Relaxed crystal structures

ScNbO4 (Cmcm), relaxed in r2SCAN:
{"group": "Cmcm", "cell": {"a": 5.932, "b": 8.813, "c": 6.504}, "sites": [["Sc", "4a", 0, 0, 0], ["Nb", "4c", 0, 0.3562, 0.25], ["O", "8f", 0, 0.2338, 0.0287], ["O", "8g", 0.2659, 0.4782, 0.25]]}

LuVO4 (Cmcm), relaxed in r2SCAN:
{"group": "Cmcm", "cell": {"a": 5.764, "b": 8.594, "c": 6.925}, "sites": [["Lu", "4a", 0, 0, 0], ["V", "4c", 0, 0.3626, 0.25], ["O", "8f", 0, 0.2515, 0.053], ["O", "8g", 0.2561, 0.4746, 0.25]]}
